Relaxed structures from a DFT study of Al on C's site next to a vacancy of C in C (Fd-3m)

They can include metastable forms and reference structures, such as a clean host or a free molecule. Learned potentials proposed many of the starting structures, and made any amorphous part.

A periodic cell (AlC254, net moment 1 μB), relaxed in DD-r2SCAN (17.3% exact exchange):
255
Lattice="-7.0916 7.0916 7.0916 7.0916 -7.0916 7.0916 7.0916 7.0916 -7.0916" pbc="T T T"
C 5.322 7.091 -5.317
C 9.74 4.44 -4.441
C 7.883 6.142 -4.369
C 4.431 6.205 -4.431
C 6.19 7.989 -4.404
C 4.431 9.751 -4.429
C 8.851 5.329 -3.556
C 5.313 5.316 -3.543
C 3.543 7.091 -3.544
C 7.069 7.095 -3.526
C 5.302 8.867 -3.527
C 9.752 2.661 -2.659
C 4.428 4.431 -2.658
C 7.973 4.427 -2.653
C 6.188 6.201 -2.64
C 4.422 7.979 -2.649
C 7.093 1.773 -1.772
C 10.642 1.773 -1.77
C 5.321 3.547 -1.774
C 8.865 3.545 -1.772
C 3.544 5.322 -1.773
C 7.088 5.318 -1.768
C 5.309 7.093 -1.763
C 3.539 8.862 -1.769
C 6.206 0.887 -0.887
C 9.754 0.887 -0.885
C 0.895 2.651 -0.878
C 4.435 2.662 -0.889
C 7.979 2.659 -0.885
C 2.66 4.438 -0.887
C 6.205 4.432 -0.883
C 4.428 6.207 -0.881
C 2.655 7.977 -0.884
C 6.202 7.979 -0.881
C 4.43 9.749 -0.884
C 2.661 11.503 -0.905
C 1.875 1.85 -0.077
C 7.091 0.003 0.002
C 10.64 0 0.002
C 5.319 1.775 -0.001
C 8.866 1.773 0.001
C 0.008 3.538 0.012
C 7.093 3.545 0
C 3.56 3.566 -0.004
C 1.771 5.321 0.002
C 5.321 5.324 0.002
C 3.542 7.093 0.004
C 1.77 8.862 0.001
C 5.317 8.865 0.003
C 3.544 10.633 -0.003
C 1.77 12.386 -0.029
C 6.203 -0.885 0.887
C 9.751 -0.885 0.889
C 4.432 0.889 0.884
C 7.978 0.887 0.887
C 11.53 0.884 0.889
C -0.867 2.647 0.909
C 2.675 2.68 0.89
C 6.206 2.66 0.886
C 9.754 2.658 0.886
C 0.888 4.433 0.891
C 4.439 4.442 0.889
C 7.979 4.432 0.886
C -0.887 6.204 0.886
C 2.658 6.207 0.889
C 6.206 6.208 0.888
C 0.885 7.977 0.887
C 4.43 7.979 0.889
C 2.657 9.749 0.886
C 0.883 11.515 0.881
Al 1.265 0.468 1.305
C 7.088 -1.772 1.774
C 10.635 -1.774 1.774
C 5.313 0.002 1.771
C 8.864 0 1.773
C 3.557 1.794 1.775
C 7.091 1.771 1.771
C 10.64 1.771 1.773
C -1.772 3.548 1.776
C 8.866 3.543 1.77
C 1.771 3.557 1.783
C 5.325 3.554 1.772
C -0.001 5.321 1.775
C 3.546 5.324 1.775
C 7.093 5.32 1.772
C 1.772 7.093 1.774
C 5.318 7.093 1.774
C -0.001 8.863 1.772
C 3.544 8.865 1.775
C 1.769 10.637 1.77
C -0.022 12.391 1.77
C -0.019 1.828 1.868
C 4.417 -0.877 2.65
C 6.2 -2.658 2.66
C 9.748 -2.659 2.659
C 7.976 -0.886 2.659
C 6.203 0.886 2.658
C 9.751 0.885 2.658
C 2.698 0.976 2.713
C 0.874 2.694 2.7
C 4.445 2.675 2.663
C 7.978 2.654 2.654
C -0.887 4.438 2.665
C 2.66 4.439 2.664
C 6.208 4.434 2.657
C 9.751 4.43 2.656
C 0.887 6.208 2.66
C 4.432 6.207 2.66
C -0.885 7.977 2.657
C 2.659 7.979 2.661
C 0.885 9.749 2.659
C -0.903 11.505 2.664
C 3.541 -3.54 3.543
C 7.089 -3.546 3.548
C 5.309 -1.769 3.542
C 8.862 -1.772 3.545
C 3.527 0.015 3.533
C 7.088 -0.001 3.545
C 5.319 1.774 3.545
C 8.863 1.768 3.542
C 7.092 3.538 3.537
C 10.636 3.544 3.544
C -1.774 5.322 3.546
C 5.318 5.319 3.543
C 8.864 5.314 3.54
C 0.002 7.093 3.545
C 3.546 7.094 3.547
C 7.091 7.09 3.544
C -1.771 8.863 3.541
C 1.773 8.865 3.547
C -0.003 10.633 3.547
C 1.77 1.803 3.57
C -0.001 3.573 3.573
C 3.547 3.553 3.551
C 1.772 5.325 3.551
C 6.208 -4.436 4.439
C 4.429 -2.658 4.431
C 7.976 -2.658 4.431
C 2.648 -0.877 4.425
C 6.2 -0.887 4.431
C 9.748 -0.886 4.432
C 0.883 0.892 4.442
C 4.431 0.89 4.435
C 7.976 0.884 4.431
C -0.891 2.666 4.442
C 6.205 2.656 4.43
C 9.749 2.652 4.428
C -2.659 4.431 4.43
C 0.884 4.449 4.449
C 4.432 4.435 4.434
C 7.976 4.416 4.416
C -0.883 6.208 4.431
C 2.659 6.209 4.435
C 6.204 6.2 4.427
C -2.653 7.976 4.423
C 0.888 7.979 4.433
C 4.433 7.977 4.434
C -0.887 9.748 4.433
C 2.661 2.678 4.454
C 5.321 -3.549 5.322
C 8.868 -3.538 5.311
C 3.541 -1.77 5.313
C 7.089 -1.775 5.319
C 1.769 0.003 5.32
C 5.316 0 5.318
C 8.862 -0.001 5.319
C -0.004 1.777 5.326
C 3.544 1.776 5.324
C 7.09 1.769 5.317
C -1.776 3.548 5.324
C 5.316 3.541 5.317
C 8.862 3.533 5.307
C 1.771 3.558 5.332
C -3.545 5.314 5.312
C 0 5.328 5.327
C 3.544 5.321 5.321
C 7.09 5.292 5.292
C -1.766 7.093 5.311
C 1.774 7.094 5.322
C 5.32 7.088 5.317
C -3.531 8.869 5.299
C 4.443 -4.438 6.211
C 2.66 -2.66 6.204
C 6.208 -2.666 6.209
C 0.885 -0.886 6.207
C 4.43 -0.887 6.203
C 7.976 -0.887 6.205
C 2.657 0.887 6.207
C 6.203 0.885 6.205
C 0.884 2.663 6.211
C 4.43 2.657 6.208
C 7.976 2.654 6.202
C -0.887 4.435 6.209
C 2.657 4.437 6.213
C 6.201 4.422 6.199
C -2.646 6.202 6.19
C 0.886 6.211 6.211
C 4.431 6.202 6.206
C 7.966 6.165 6.171
C -4.417 7.975 6.185
C 6.225 7.956 6.218
C 7.073 6.997 7.037
C 5.339 -5.331 7.104
C 3.551 -3.548 7.092
C 1.773 -1.774 7.091
C 5.319 -1.776 7.092
C -0.001 0.001 7.094
C 3.544 -0.001 7.091
C 7.09 -0.001 7.091
C 1.77 1.773 7.094
C 5.317 1.77 7.092
C -0.002 3.548 7.096
C 3.539 3.542 7.094
C 7.088 3.539 7.088
C -1.773 5.32 7.091
C 1.772 5.323 7.097
C 5.302 5.3 7.09
C -3.535 7.09 7.071
C -4.393 6.152 7.889
C 4.433 -2.66 7.98
C 2.659 -0.887 7.977
C 0.885 0.887 7.979
C 4.43 0.884 7.977
C -0.888 2.66 7.98
C 2.655 2.657 7.979
C 6.202 2.654 7.977
C -2.66 4.429 7.975
C 0.884 4.434 7.981
C 4.422 4.422 7.978
C 6.19 6.178 7.967
C 3.546 -1.774 8.863
C 1.772 -0.001 8.864
C 5.318 -0.001 8.863
C -0.002 1.773 8.866
C 3.542 1.77 8.864
C -1.776 3.547 8.865
C 1.77 3.546 8.866
C 5.309 3.536 8.863
C -3.564 5.332 8.85
C 0.887 -0.887 9.749
C 4.432 -0.887 9.749
C 2.658 0.885 9.749
C 4.428 2.654 9.75
C -0.887 0.887 9.752
C -2.662 2.662 9.752
C 0.884 2.66 9.752
C 3.546 -0.002 10.633
C -1.773 1.773 10.641
C 1.771 1.772 10.636
C 3.544 3.546 10.634
C 2.66 -0.891 11.517
C 0.888 0.883 11.523
C 2.66 2.66 11.519
C 1.771 -0.01 12.4
C 0.008 1.762 12.419

A periodic cell (AlC254, charge -2, net moment 1 μB), relaxed in DD-r2SCAN (17.3% exact exchange):
255
Lattice="-7.0916 7.0916 7.0916 7.0916 -7.0916 7.0916 7.0916 7.0916 -7.0916" pbc="T T T"
C 9.771 4.405 -4.402
C 4.434 6.206 -4.434
C 7.979 6.202 -4.43
C 7.091 3.544 -3.545
C 5.319 5.318 -3.548
C 8.865 5.315 -3.544
C 3.549 7.096 -3.546
C 10.601 3.561 -3.443
C 4.432 4.428 -2.664
C 7.973 4.431 -2.653
C 2.665 6.21 -2.662
C 6.205 6.204 -2.662
C 4.433 7.979 -2.66
C 2.658 9.753 -2.656
C 9.721 2.673 -2.619
C 3.542 1.771 -1.773
C 7.085 1.771 -1.768
C 1.775 3.549 -1.773
C 5.317 3.541 -1.776
C 3.548 5.314 -1.78
C 7.089 5.317 -1.775
C 1.773 7.094 -1.774
C 5.32 7.089 -1.777
C 3.547 8.865 -1.772
C 1.773 10.64 -1.768
C 10.596 1.759 -1.744
C 8.838 3.543 -1.747
C 6.201 0.885 -0.884
C 9.725 0.889 -0.861
C 0.885 2.661 -0.886
C 4.429 2.656 -0.886
C 7.96 2.661 -0.869
C 11.515 2.66 -0.882
C 2.66 4.43 -0.888
C 6.2 4.425 -0.891
C 9.744 4.436 -0.876
C 0.886 6.208 -0.885
C 4.431 6.193 -0.899
C 2.659 7.974 -0.889
C 0.887 9.75 -0.885
C 2.665 11.517 -0.875
C 7.087 0 0.003
C 10.631 0.001 0.005
C 1.77 1.773 -0.001
C 5.314 1.77 0.003
C 8.847 1.772 0.017
C 12.404 1.777 -0.004
C -0.002 3.549 0.004
C 3.544 3.544 0
C 7.081 3.543 0.008
C 10.633 3.547 0.005
C 1.771 5.316 0
C 5.319 5.306 -0.013
C -0.003 7.094 0.002
C 3.547 7.073 -0.02
C 1.772 8.862 0.001
C 0.003 10.64 0.001
C 1.775 12.407 0.004
C 6.208 -0.885 0.888
C 9.752 -0.884 0.889
C 0.884 0.884 0.883
C 4.43 0.882 0.888
C 7.97 0.889 0.896
C 11.522 0.888 0.886
C 2.658 2.657 0.886
C 6.198 2.659 0.893
C 9.746 2.661 0.892
C 0.884 4.43 0.889
C 4.43 4.43 0.885
C 7.974 4.432 0.89
C -0.89 6.21 0.894
C 2.655 6.199 0.884
C 6.202 6.186 0.866
C 4.427 7.948 0.866
C 0.882 7.974 0.888
C 2.678 9.727 0.907
C -0.885 9.753 0.887
C 0.896 11.517 0.893
C 5.332 7.075 1.74
C 3.503 8.761 1.732
C 7.111 -1.754 1.775
C 10.639 -1.772 1.773
C 1.774 -0.007 1.772
C 5.317 -0.004 1.776
C 8.868 0.007 1.777
C 12.411 0.001 1.771
C -0.001 1.771 1.771
C 3.545 1.77 1.773
C 7.085 1.773 1.78
C 10.637 1.775 1.775
C 1.772 3.544 1.773
C 5.315 3.546 1.775
C 8.862 3.547 1.777
C -0.008 5.314 1.776
C 3.544 5.319 1.773
C 7.089 5.318 1.77
C -1.775 7.095 1.778
C 1.751 7.073 1.775
C 0 8.865 1.775
C -1.772 10.638 1.773
C 1.79 10.624 1.788
C 0.004 12.409 1.772
C 6.237 -2.643 2.645
C 9.755 -2.657 2.658
C 4.435 -0.896 2.664
C 7.99 -0.874 2.659
C -0.887 0.886 2.658
C 2.66 0.882 2.658
C 6.202 0.886 2.663
C 9.754 0.892 2.661
C -2.661 2.66 2.661
C 0.885 2.656 2.658
C 4.431 2.659 2.659
C 7.975 2.662 2.663
C -0.892 4.428 2.66
C 2.656 4.43 2.658
C 6.202 4.436 2.66
C -2.662 6.206 2.663
C 0.872 6.193 2.66
C 4.429 6.211 2.658
C 2.637 7.948 2.656
C -0.889 7.979 2.662
C 0.889 9.747 2.665
C -2.66 9.751 2.659
C -0.885 11.523 2.659
C 5.32 -1.779 3.549
C 8.876 -1.761 3.546
C 0 -0.001 3.543
C 3.547 -0.004 3.546
C 7.093 0.002 3.548
C -1.773 1.772 3.545
C 1.774 1.77 3.543
C 5.318 1.773 3.547
C 8.864 1.776 3.548
C -3.548 3.546 3.548
C -0.005 3.541 3.545
C 3.547 3.546 3.543
C 7.089 3.55 3.548
C -1.777 5.318 3.548
C 1.758 5.306 3.547
C 5.313 5.328 3.542
C -0.006 7.089 3.548
C -1.775 8.864 3.547
C 7.112 -3.516 3.55
C 3.511 7.075 3.561
C 1.768 8.863 3.554
C 7.998 -2.641 4.431
C 2.659 -0.885 4.437
C 6.205 -0.887 4.433
C 0.887 0.885 4.429
C 4.434 0.886 4.431
C 7.977 0.888 4.433
C -0.888 2.657 4.431
C 2.664 2.659 4.426
C 6.204 2.662 4.433
C -2.662 4.431 4.435
C 0.881 4.425 4.429
C 4.431 4.436 4.43
C 7.975 4.439 4.434
C -0.89 6.204 4.433
C 2.637 6.186 4.431
C 6.189 6.231 4.418
C -2.662 7.977 4.433
C 0.881 7.976 4.436
C -0.889 9.748 4.432
C 6.246 -4.329 4.474
C 4.416 -2.643 4.466
C 4.329 7.963 4.468
C 7.071 -5.295 5.299
C 5.321 -3.516 5.34
C 3.546 -1.754 5.34
C 7.094 -1.767 5.323
C 1.775 0 5.316
C 5.319 0.002 5.321
C 0.003 1.771 5.314
C 3.551 1.773 5.314
C 7.091 1.775 5.32
C -1.773 3.544 5.32
C 1.779 3.543 5.31
C 5.319 3.55 5.318
C -3.548 5.317 5.324
C -0.004 5.317 5.317
C 3.541 5.318 5.318
C 7.083 5.333 5.312
C -1.777 7.09 5.321
C 1.762 7.088 5.325
C 5.287 7.119 5.297
C 6.202 -2.641 6.226
C 0.887 -0.888 6.202
C 4.43 -0.874 6.219
C -0.884 0.885 6.201
C 2.668 0.889 6.198
C 6.204 0.888 6.206
C -2.656 2.655 6.21
C 0.902 2.661 6.189
C 4.435 2.662 6.203
C -0.882 4.431 6.201
C 2.662 4.432 6.203
C 6.205 4.439 6.203
C -2.659 6.202 6.208
C 0.881 6.204 6.207
C 4.429 6.209 6.204
C -4.438 7.976 6.205
C 6.19 7.991 6.187
C 1.77 -1.772 7.096
C 5.317 -1.761 7.105
C 0.005 -0.004 7.082
C 3.548 0.007 7.097
C -1.766 1.772 7.088
C 1.789 1.772 7.075
C 5.32 1.776 7.092
C -3.532 3.532 7.11
C 0.024 3.543 7.067
C 3.548 3.547 7.09
C -1.772 5.314 7.094
C 1.776 5.32 7.091
C 5.316 5.322 7.09
C -3.548 7.085 7.094
C -0.847 2.673 7.95
C 6.202 -4.433 7.978
C 4.429 -2.657 7.983
C 2.66 -0.884 7.981
C 0.91 0.889 7.954
C 4.432 0.891 7.982
C 2.664 2.661 7.974
C -2.63 4.405 8
C 0.895 4.436 7.973
C 4.434 4.434 7.977
C -4.426 6.191 7.986
C 6.205 6.207 7.974
C 0.028 1.759 8.825
C -1.672 3.56 8.83
C 5.315 -3.547 8.866
C 3.544 -1.772 8.868
C 1.776 0.001 8.86
C 3.546 1.775 8.865
C 1.776 3.548 8.862
C -3.532 5.293 8.88
C -0.852 0.872 9.65
C 0.884 -0.882 9.75
C 0.889 2.661 9.744
C 2.657 -2.658 9.754
C 2.657 0.888 9.751
Al -2.218 2.216 10.194
C 1.77 -1.77 10.636
C -0.023 0.027 10.608
C 3.542 0.001 10.639
C 1.768 1.777 10.633
C 3.546 3.545 10.636
C 2.653 -0.885 11.526
C 0.867 0.9 11.51
C 2.657 2.659 11.523
C 1.761 0.007 12.404
C 0.882 -0.883 13.294
C -0.008 0.007 14.173

A periodic cell (AlC254, net moment 1 μB), relaxed in r2SCAN:
255
Lattice="-7.1201 7.1201 7.1201 7.1201 -7.1201 7.1201 7.1201 7.1201 -7.1201" pbc="T T T"
C 5.34 7.118 -5.337
C 9.777 4.461 -4.461
C 4.447 6.229 -4.448
C 7.911 6.175 -4.395
C 6.213 8.017 -4.421
C 4.447 9.79 -4.447
C 5.334 5.337 -3.557
C 7.096 7.123 -3.542
C 5.322 8.903 -3.541
C 9.791 2.673 -2.67
C 4.445 4.448 -2.668
C 8.004 4.446 -2.666
C 4.439 8.01 -2.659
C 6.212 6.225 -2.649
C 7.121 1.78 -1.78
C 10.685 1.78 -1.777
C 1.784 3.565 -1.785
C 5.343 3.562 -1.782
C 8.9 3.561 -1.78
C 3.558 5.343 -1.78
C 7.117 5.34 -1.776
C 5.33 7.122 -1.769
C 3.553 8.898 -1.776
C 6.232 0.891 -0.891
C 9.792 0.891 -0.889
C 0.904 2.654 -0.874
C 4.454 2.673 -0.892
C 8.011 2.67 -0.89
C 2.671 4.454 -0.89
C 6.23 4.45 -0.887
C 4.445 6.232 -0.884
C 2.665 8.009 -0.887
C 6.227 8.012 -0.885
C 4.448 9.788 -0.888
C 2.671 11.547 -0.911
C 1.879 1.84 -0.059
C 7.119 0.002 0.002
C 10.681 0 0.002
C 5.341 1.782 -0.001
C 8.902 1.78 0
C 0.01 3.549 0.013
C 3.576 3.581 -0.005
C 7.121 3.56 0
C 1.779 5.342 0.002
C 5.343 5.346 0.002
C 3.556 7.121 0.004
C 1.777 8.898 0.001
C 5.338 8.901 0.003
C 3.558 10.675 -0.003
C 1.782 12.435 -0.032
C 6.227 -0.888 0.89
C 9.789 -0.889 0.892
C 4.449 0.893 0.887
C 8.009 0.89 0.89
C 11.575 0.887 0.894
C -0.87 2.654 0.913
C 2.69 2.688 0.893
C 6.232 2.672 0.889
C 9.792 2.669 0.889
C 0.892 4.45 0.894
C 4.458 4.46 0.892
C 8.011 4.45 0.889
C 2.668 6.232 0.892
C 6.232 6.233 0.892
C 0.888 8.009 0.89
C 4.448 8.011 0.893
C 2.668 9.789 0.89
C 0.886 11.561 0.884
Al 1.314 0.453 1.327
C 7.116 -1.779 1.782
C 10.676 -1.782 1.781
C 5.334 0.003 1.777
C 8.899 0 1.781
C 3.574 1.806 1.784
C 7.119 1.779 1.778
C 10.681 1.778 1.781
C -1.78 3.562 1.785
C 1.78 3.569 1.788
C 5.348 3.57 1.779
C 8.901 3.558 1.777
C 0 5.342 1.782
C 3.561 5.345 1.782
C 7.122 5.342 1.779
C 1.779 7.121 1.781
C 5.34 7.122 1.782
C -0.001 8.899 1.779
C 3.558 8.901 1.782
C 1.775 10.681 1.777
C -0.024 12.442 1.778
C -0.028 1.831 1.878
C 6.224 -2.668 2.671
C 9.787 -2.67 2.67
C 4.432 -0.878 2.658
C 8.007 -0.89 2.67
C 6.227 0.89 2.669
C 9.789 0.888 2.669
C 2.703 0.986 2.721
C 0.881 2.699 2.706
C 4.466 2.688 2.674
C 8.009 2.665 2.665
C 9.79 4.448 2.667
C -0.89 4.455 2.675
C 2.671 4.456 2.674
C 6.234 4.453 2.668
C 0.891 6.232 2.671
C 4.45 6.233 2.671
C -0.889 8.009 2.667
C 2.67 8.012 2.671
C 0.889 9.789 2.669
C -0.908 11.55 2.675
C 1.763 -1.764 3.544
C 3.538 0.02 3.544
C 3.554 -3.552 3.556
C 7.117 -3.561 3.563
C 5.328 -1.775 3.555
C 8.897 -1.78 3.56
C 7.116 -0.001 3.559
C 10.676 -0.001 3.562
C 1.782 1.812 3.586
C 5.34 1.782 3.56
C 8.899 1.775 3.556
C -0.002 3.585 3.584
C 3.562 3.568 3.565
C 7.121 3.553 3.552
C 10.678 3.558 3.558
C -1.78 5.343 3.559
C 1.78 5.346 3.565
C 5.34 5.341 3.558
C 8.9 5.336 3.554
C 0.002 7.121 3.558
C 3.56 7.122 3.561
C 7.12 7.119 3.559
C -1.778 8.899 3.555
C 1.78 8.901 3.561
C -0.003 10.676 3.56
C 4.446 -2.667 4.448
C 2.657 -0.878 4.44
C 6.224 -0.891 4.448
C 8.007 0.887 4.449
C 6.23 2.667 4.448
C 9.788 2.662 4.445
C -2.67 4.448 4.446
C 8.009 4.436 4.436
C -0.886 6.233 4.447
C 6.23 6.226 4.445
C -2.662 8.008 4.44
C 6.234 -4.454 4.458
C 8.008 -2.67 4.451
C 9.787 -0.89 4.45
C 0.886 0.896 4.459
C 4.449 0.894 4.453
C -0.894 2.675 4.459
C 2.671 2.691 4.473
C 0.889 4.465 4.465
C 4.451 4.454 4.452
C 2.67 6.234 4.452
C 0.891 8.011 4.45
C 4.451 8.009 4.452
C -0.89 9.787 4.45
C 5.342 -3.563 5.343
C 3.554 -1.776 5.332
C 7.117 -1.783 5.341
C 1.775 0.004 5.34
C 5.337 0 5.339
C 8.897 -0.001 5.341
C -0.004 1.784 5.347
C 3.558 1.784 5.345
C 7.118 1.777 5.339
C 8.898 3.546 5.327
C -1.783 3.562 5.345
C 5.337 3.555 5.338
C -3.558 5.335 5.332
C 0 5.349 5.347
C 3.558 5.342 5.342
C 7.118 5.316 5.315
C -1.772 7.121 5.331
C 1.781 7.123 5.342
C 5.34 7.116 5.338
C -3.544 8.905 5.32
C 7.13 -5.352 5.351
C 1.778 3.573 5.354
C 4.461 -4.456 6.236
C 2.671 -2.669 6.227
C 6.234 -2.678 6.235
C 0.889 -0.889 6.232
C 4.447 -0.891 6.227
C 8.007 -0.891 6.23
C 2.668 0.891 6.232
C 6.228 0.888 6.229
C 0.888 2.674 6.236
C 4.448 2.669 6.233
C 8.008 2.664 6.227
C 6.226 4.441 6.225
C -0.89 4.452 6.233
C 2.667 4.456 6.238
C -2.655 6.227 6.212
C 0.889 6.235 6.235
C 4.447 6.227 6.231
C 8.001 6.194 6.202
C -4.43 8.008 6.212
C 6.251 7.988 6.247
C 5.359 -5.353 7.133
C 3.565 -3.562 7.12
C 1.78 -1.78 7.119
C 5.34 -1.784 7.12
C -0.001 0.002 7.122
C 3.558 -0.001 7.119
C 7.118 -0.001 7.12
C 1.777 1.78 7.122
C 5.338 1.777 7.12
C -0.002 3.562 7.124
C 3.553 3.556 7.123
C 7.116 3.554 7.117
C -1.78 5.341 7.118
C 1.778 5.344 7.125
C 5.322 5.321 7.117
C 7.092 7.023 7.07
C -3.546 7.117 7.094
C -4.417 6.18 7.915
C 4.451 -2.671 8.011
C 2.67 -0.891 8.009
C 6.229 -0.891 8.009
C 0.888 0.89 8.012
C 4.448 0.888 8.009
C -0.892 2.671 8.012
C 2.665 2.667 8.012
C 6.227 2.665 8.009
C -2.671 4.448 8.006
C 4.439 4.44 8.011
C 0.887 4.452 8.013
C 6.213 6.202 8.004
C 3.56 -1.781 8.898
C 1.779 -0.001 8.899
C 5.34 -0.001 8.898
C -0.002 1.781 8.902
C 3.556 1.776 8.899
C 5.33 3.55 8.898
C -1.783 3.561 8.9
C 1.776 3.56 8.902
C -3.582 5.356 8.88
C 0.891 -0.89 9.788
C 4.45 -0.89 9.788
C -0.891 0.891 9.792
C 2.668 0.888 9.789
C -2.673 2.673 9.791
C 0.887 2.67 9.792
C 4.445 2.664 9.789
C 3.561 -0.002 10.675
C -1.78 1.781 10.684
C 1.779 1.779 10.679
C 3.558 3.56 10.677
C 2.671 -0.894 11.564
C 0.892 0.886 11.571
C 2.671 2.67 11.566
C 1.78 -0.008 12.451
